Relaxed crystal structures

PrNiPbH2 (P63/mmc), relaxed in r2SCAN:
{"group": "P6_3/mmc", "cell": {"a": 4.47, "c": 8.623}, "sites": [["Pr", "2a", 0, 0, 0], ["Ni", "2c", "1/3", "2/3", 0.25], ["Pb", "2d", "1/3", "2/3", 0.75], ["H", "4f", "1/3", "2/3", 0.0679]]}

PrNiC2 (Amm2), relaxed in r2SCAN:
{"group": "Amm2", "cell": {"a": 3.92, "b": 4.517, "c": 6.108}, "sites": [["Pr", "2a", 0, 0, 0], ["Ni", "2b", 0.5, 0, 0.6119], ["C", "4e", 0.5, 0.1501, 0.3024]]}

PrNi2B2C (I4/mmm), relaxed in r2SCAN:
{"group": "I4/mmm", "cell": {"a": 3.718, "c": 9.911}, "sites": [["Pr", "2a", 0, 0, 0], ["Ni", "4d", 0, 0.5, 0.25], ["B", "4e", 0, 0, 0.3491], ["C", "2b", 0, 0, 0.5]]}

PrNi2Si2 (I4/mmm), relaxed in r2SCAN:
{"group": "I4/mmm", "cell": {"a": 4.059, "c": 9.615}, "sites": [["Pr", "2a", 0, 0, 0], ["Ni", "4d", 0, 0.5, 0.25], ["Si", "4e", 0, 0, 0.3667]]}

PrNiO3 (Pnma), relaxed in r2SCAN:
{"group": "Pbnm", "cell": {"a": 5.437, "b": 5.371, "c": 7.63}, "sites": [["Pr", "4c", 0.9944, 0.0263, 0.25], ["Ni", "4b", 0.5, 0, 0], ["O", "4c", 0.0662, 0.495, 0.25], ["O", "8d", 0.7269, 0.2739, 0.0362]]}

Pr2MgNiO6 (P21/c), relaxed in r2SCAN:
{"group": "P2_1/n", "cell": {"a": 5.46, "b": 5.389, "c": 7.651, "beta": 90.4}, "sites": [["Pr", "4e", 0.9944, 0.0196, 0.251], ["Ni", "2b", 0.5, 0, 0], ["Mg", "2c", 0.5, 0, 0.5], ["O", "4e", 0.0654, 0.4945, 0.2606], ["O", "4e", 0.7206, 0.2597, 0.0357], ["O", "4e", 0.7437, 0.2768, 0.4643]]}

PrNiSbO6 (P312), relaxed in r2SCAN:
{"group": "P312", "cell": {"a": 5.058, "c": 5.194}, "sites": [["Pr", "1a", 0, 0, 0], ["Ni", "1d", "1/3", "2/3", 0.5], ["Sb", "1f", "2/3", "1/3", 0.5], ["O", "6l", 0.3647, 0.984, 0.2924]]}

Pr2MgNiO6 (P21/c), relaxed in PBEsol:
{"group": "P2_1/n", "cell": {"a": 5.444, "b": 5.371, "c": 7.626, "beta": 90.47}, "sites": [["Pr", "4e", 0.9936, 0.0235, 0.2512], ["Ni", "2b", 0.5, 0, 0], ["Mg", "2c", 0.5, 0, 0.5], ["O", "4e", 0.0678, 0.4937, 0.2606], ["O", "4e", 0.7182, 0.2624, 0.0374], ["O", "4e", 0.7413, 0.2792, 0.4626]]}

Pr2Ni2O7 (Fd-3m), relaxed in r2SCAN:
{"group": "Fd-3m", "origin": 2, "cell": {"a": 10.158}, "sites": [["Pr", "16d", 0.5, 0.5, 0.5], ["Ni", "16c", 0, 0, 0], ["O", "48f", 0.3229, 0.125, 0.125], ["O", "8b", 0.375, 0.375, 0.375]]}

Y2Ni2O7 (Fd-3m), relaxed in r2SCAN:
{"group": "Fd-3m", "origin": 2, "cell": {"a": 9.807}, "sites": [["Y", "16d", 0.5, 0.5, 0.5], ["Ni", "16c", 0, 0, 0], ["O", "48f", 0.3283, 0.125, 0.125], ["O", "8b", 0.375, 0.375, 0.375]]}

CaPrNiAlO6 (R3), relaxed in r2SCAN:
{"group": "R3", "cell": {"a": 5.307, "c": 12.77}, "sites": [["Ni", "3a", 0, 0, 0], ["Al", "3a", 0, 0, 0.5002], ["Pr", "3a", 0, 0, 0.2495], ["Ca", "3a", 0, 0, 0.7508], ["O", "9b", 0.5477, 0.0026, 0.25], ["O", "9b", 0.4443, 0.9975, 0.7498]]}

Pr2MgNiO6 (R-3), relaxed in r2SCAN:
{"group": "R-3", "cell": {"a": 5.466, "c": 13.011}, "sites": [["Ni", "3a", 0, 0, 0], ["Mg", "3b", 0, 0, 0.5], ["Pr", "6c", 0, 0, 0.2485], ["O", "18f", 0.5654, 0.016, 0.2521]]}

Pr2ZnNiO6 (P21/c), relaxed in r2SCAN:
{"group": "P2_1/n", "cell": {"a": 5.471, "b": 5.421, "c": 7.68, "beta": 90.37}, "sites": [["Pr", "4e", 0.9932, 0.0294, 0.2506], ["Ni", "2b", 0.5, 0, 0], ["Zn", "2c", 0.5, 0, 0.5], ["O", "4e", 0.0696, 0.4925, 0.2606], ["O", "4e", 0.7135, 0.2667, 0.0381], ["O", "4e", 0.7367, 0.284, 0.462]]}

Pr2MgNiO6 (P21/m), relaxed in r2SCAN:
{"group": "P2_1/m", "cell": {"a": 5.435, "b": 7.596, "c": 5.513, "beta": 90.3}, "sites": [["Pr", "2e", 0.0284, 0.25, 0.9806], ["Pr", "2e", 0.5218, 0.25, 0.4911], ["Ni", "2c", 0, 0, 0.5], ["Mg", "2b", 0.5, 0, 0], ["O", "2e", 0.487, 0.25, 0.062], ["O", "2e", 0.9911, 0.25, 0.4161], ["O", "4f", 0.2595, 0.0376, 0.7129], ["O", "4f", 0.7824, 0.0387, 0.7528]]}

Pr2MgNiO6 (P31c), relaxed in r2SCAN:
{"group": "P31c", "cell": {"a": 5.454, "c": 9.09}, "sites": [["Pr", "2a", 0, 0, 0], ["Pr", "2b", "1/3", "2/3", 0.2313], ["Ni", "2b", "2/3", "1/3", 0.0814], ["Mg", "2b", "2/3", "1/3", 0.3553], ["O", "6c", 0.5711, 0.0199, -0.0357], ["O", "6c", 0.7712, 0.6513, 0.2016]]}

Pr2MgNiO6 (P63mc), relaxed in r2SCAN:
{"group": "P6_3mc", "cell": {"a": 5.374, "c": 9.148}, "sites": [["Pr", "2a", 0, 0, 0], ["Pr", "2b", "1/3", "2/3", 0.2325], ["Ni", "2b", "2/3", "1/3", 0.0845], ["Mg", "2b", "2/3", "1/3", 0.3546], ["O", "6c", 0.5079, 0.0158, 0.9676], ["O", "6c", 0.8295, 0.659, 0.2038]]}
